Relaxed surfaces of PbSbDy2Ni2 (P-4m2)

Miller indices refer to the conventional cell with roughly a = 4.5 Å, c = 6.3 Å. A slab's termination, or an adsorbate's site, needn't be the most stable one. Unless it was free, the lattice is the bulk crystal's, which may come from another functional.

A (001) slab (4 Dy, 4 Ni, 2 Pb and 2 Sb atoms), relaxed in r2SCAN with the first 6 atoms held:
12
Lattice="4.5061 0 0 0 4.5061 0 0 0 26.5931" pbc="T T F"
Pb 0 0 10.866
Dy 2.253 2.253 10.866
Ni 0 2.253 12.531
Dy 0 0 14.062
Sb 2.253 2.253 14.062
Ni 2.253 0 15.594
Dy 0 0 7.674
Sb 2.253 2.253 7.707
Ni 2.253 0 9.197
Dy 2.253 2.253 17.19
Pb 0 0 17.34
Ni 0 2.253 18.628

A (001) slab (8 Dy, 8 Ni, 4 Pb and 4 Sb atoms), relaxed in r2SCAN with the first 10 atoms held:
24
Lattice="6.3726 0 0 0 6.3726 0 0 0 28.1245" pbc="T T F"
Pb 0 0 12.398
Dy 3.186 0 12.398
Dy 0 3.186 12.398
Pb 3.186 3.186 12.398
Ni 1.593 1.593 14.062
Ni 4.779 4.779 14.062
Dy 0 0 15.594
Sb 3.186 0 15.594
Sb 0 3.186 15.594
Dy 3.186 3.186 15.594
Ni 4.779 4.779 8.059
Dy 0.06 0.06 9.225
Dy 3.126 3.126 9.225
Sb 6.345 3.214 9.215
Sb 3.214 6.345 9.215
Ni 4.779 1.593 10.732
Ni 1.593 4.779 10.732
Ni 4.779 1.593 17.149
Ni 1.593 4.779 17.149
Dy 3.176 0.011 18.713
Dy 0.011 3.176 18.713
Pb 3.211 3.211 18.861
Pb 6.348 6.348 18.861
Ni 1.593 1.593 20.087

A (110) slab (10 Dy, 10 Ni, 5 Pb and 5 Sb atoms), relaxed in r2SCAN:
30
Lattice="6.3726 0 0 0 6.3923 0 0 0 31.2715" pbc="T T F"
Ni 4.87 4.748 8.059
Pb 3.22 6.375 9.203
Dy 0.042 0.044 9.33
Sb 0.007 3.198 9.303
Dy 3.162 3.182 9.291
Ni 4.761 1.651 10.839
Ni 1.604 4.728 10.842
Dy 3.166 0 12.443
Sb 3.172 3.193 12.447
Dy 6.36 3.193 12.467
Pb 6.354 6.385 12.461
Ni 1.582 1.665 14.036
Ni 4.758 4.726 14.031
Pb 3.166 0 15.636
Dy 6.352 0 15.636
Dy 3.167 3.196 15.636
Sb 6.352 3.196 15.636
Ni 4.758 1.667 17.24
Ni 1.582 4.728 17.236
Dy 3.166 0 18.828
Pb 6.354 0.007 18.811
Sb 3.172 3.199 18.825
Dy 6.36 3.199 18.805
Ni 1.604 1.664 20.429
Ni 4.761 4.741 20.432
Dy 0.042 6.348 21.942
Sb 0.007 3.194 21.969
Dy 3.162 3.21 21.98
Pb 3.22 0.017 22.069
Ni 4.87 1.645 23.212

A (100) slab (6 Dy, 6 Ni, 3 Pb and 3 Sb atoms), relaxed in r2SCAN with the first 6 atoms held:
18
Lattice="4.5061 0 0 0 6.3923 0 0 0 26.6052" pbc="T T F"
Pb 0 0 12.176
Ni 2.253 1.665 12.176
Dy 0 3.196 12.176
Dy 2.253 0 14.429
Sb 2.253 3.196 14.429
Ni 0 4.728 14.429
Pb 0 0.107 7.607
Dy 0 3.229 7.715
Ni 2.253 1.578 7.895
Sb 2.253 3.178 9.937
Ni 0 4.671 9.869
Dy 2.253 6.359 9.94
Ni 2.253 1.614 16.733
Dy 0 3.184 16.684
Pb 0 6.379 16.678
Ni 0 4.644 18.808
Dy 2.253 0.069 18.871
Sb 2.253 3.287 18.955

A (112) slab (10 Dy, 10 Ni, 5 Pb and 5 Sb atoms), relaxed in r2SCAN:
30
Lattice="6.3726 0 0 0 9.0261 0 0 0 24.4602" pbc="T T F"
Pb 6.213 4.556 7.634
Sb 6.311 9.006 7.693
Dy 3.157 0.016 7.781
Ni 4.94 2.225 7.844
Dy 3.088 4.549 7.791
Ni 4.792 6.816 7.953
Ni 1.663 8.991 9.903
Dy 0.037 2.274 9.98
Pb 3.211 2.285 9.976
Ni 1.631 4.592 9.974
Dy 0 6.8 9.99
Sb 3.175 6.795 9.998
Pb 0.026 0.028 12.23
Dy 3.215 0.028 12.23
Dy 3.18 4.541 12.23
Sb 6.369 4.541 12.23
Ni 4.774 6.752 12.194
Ni 4.774 2.329 12.266
Dy 0 2.282 14.47
Sb 3.175 2.286 14.462
Ni 1.631 4.49 14.486
Dy 0.037 6.808 14.48
Pb 3.211 6.796 14.484
Ni 1.663 0.091 14.557
Ni 4.792 2.266 16.507
Ni 4.94 6.856 16.616
Dy 3.157 0.039 16.679
Dy 3.088 4.533 16.669
Sb 6.311 0.076 16.767
Pb 6.213 4.526 16.826

A (101) slab (8 Dy, 8 Ni, 4 Pb and 4 Sb atoms), relaxed in r2SCAN with the first 12 atoms held:
24
Lattice="4.5061 0 0 0 7.8209 0 0 0 28.2305" pbc="T T F"
Sb 2.253 1.314 11.353
Pb 0 5.225 11.353
Ni 0 2.566 12.235
Ni 2.253 6.585 12.312
Dy 0 0.016 13.194
Dy 2.253 3.926 13.194
Pb 0 2.628 15.036
Sb 2.253 6.539 15.036
Ni 0 7.79 15.918
Ni 2.253 3.989 15.995
Dy 2.253 1.33 16.877
Dy 0 5.241 16.877
Pb 0 7.817 7.82
Sb 2.253 3.925 7.855
Ni 0 5.171 8.424
Ni 2.253 1.372 8.579
Dy 0 2.645 9.529
Dy 2.253 6.501 9.53
Sb 2.253 3.922 18.698
Pb 0 0.046 18.79
Ni 2.253 1.402 19.596
Ni 0 5.175 19.567
Dy 0 2.681 20.532
Dy 2.253 6.495 20.477

A (113) slab (24 Dy, 24 Ni, 12 Pb and 12 Sb atoms), relaxed in r2SCAN:
72
Lattice="6.3726 0 0 0 22.9985 0 0 0 25.9672" pbc="T T F"
Sb 0.077 22.199 7.68
Dy 3.278 22.033 7.855
Ni 4.95 1.287 8.28
Ni 1.515 13.109 8.272
Pb 3.052 15.181 8.397
Pb 6.238 3.599 8.537
Dy 3.108 3.54 8.661
Dy 6.246 15.098 8.653
Ni 1.587 17.278 9.224
Ni 4.82 5.725 9.282
Sb 6.363 7.892 9.417
Sb 3.098 19.435 9.442
Dy 6.286 19.545 9.374
Dy 3.193 7.943 9.51
Ni 1.615 21.638 9.835
Ni 4.968 10.038 9.958
Pb 6.335 12.356 10.238
Dy 3.177 12.487 10.298
Dy 0.043 0.902 10.378
Pb 3.211 0.912 10.371
Ni 1.642 3.176 10.81
Ni 4.764 14.667 10.794
Dy 3.145 16.847 11.224
Sb 6.318 16.885 11.221
Dy 0.025 5.332 11.287
Sb 3.199 5.316 11.276
Ni 1.705 7.494 11.598
Ni 4.782 19.03 11.57
Pb 3.234 9.792 12.04
Dy 0.061 9.71 12.079
Dy 3.173 21.238 12.112
Pb 6.362 21.246 12.093
Ni 1.604 12.021 12.513
Ni 4.743 0.497 12.61
Dy 6.357 14.182 12.925
Dy 3.171 2.68 13.042
Sb 6.356 2.673 13.016
Sb 3.17 14.189 12.952
Ni 1.557 16.365 13.358
Ni 4.79 4.841 13.454
Pb 0.048 7.07 13.927
Dy 3.247 7.152 13.889
Pb 3.176 18.615 13.875
Dy 6.359 18.623 13.855
Ni 4.892 9.368 14.369
Ni 1.596 20.83 14.397
Dy 6.331 0.015 14.744
Sb 0.013 11.546 14.691
Dy 3.212 11.53 14.681
Sb 3.131 22.975 14.747
Ni 1.578 2.195 15.173
Ni 4.828 13.686 15.157
Pb 0.025 15.95 15.596
Dy 3.229 15.96 15.59
Dy 6.363 4.375 15.669
Pb 3.148 4.506 15.729
Ni 1.782 6.824 16.009
Ni 4.801 18.222 16.132
Dy 0.007 8.919 16.457
Sb 6.284 20.426 16.525
Sb 3.177 8.97 16.551
Dy 3.1 20.316 16.593
Ni 1.634 11.137 16.685
Ni 4.773 22.582 16.743
Dy 3.06 1.764 17.314
Dy 6.294 13.322 17.307
Pb 3.051 13.263 17.431
Pb 6.239 1.681 17.57
Ni 4.701 3.753 17.695
Ni 1.764 15.576 17.687
Dy 0.091 17.827 18.113
Sb 3.263 17.662 18.287
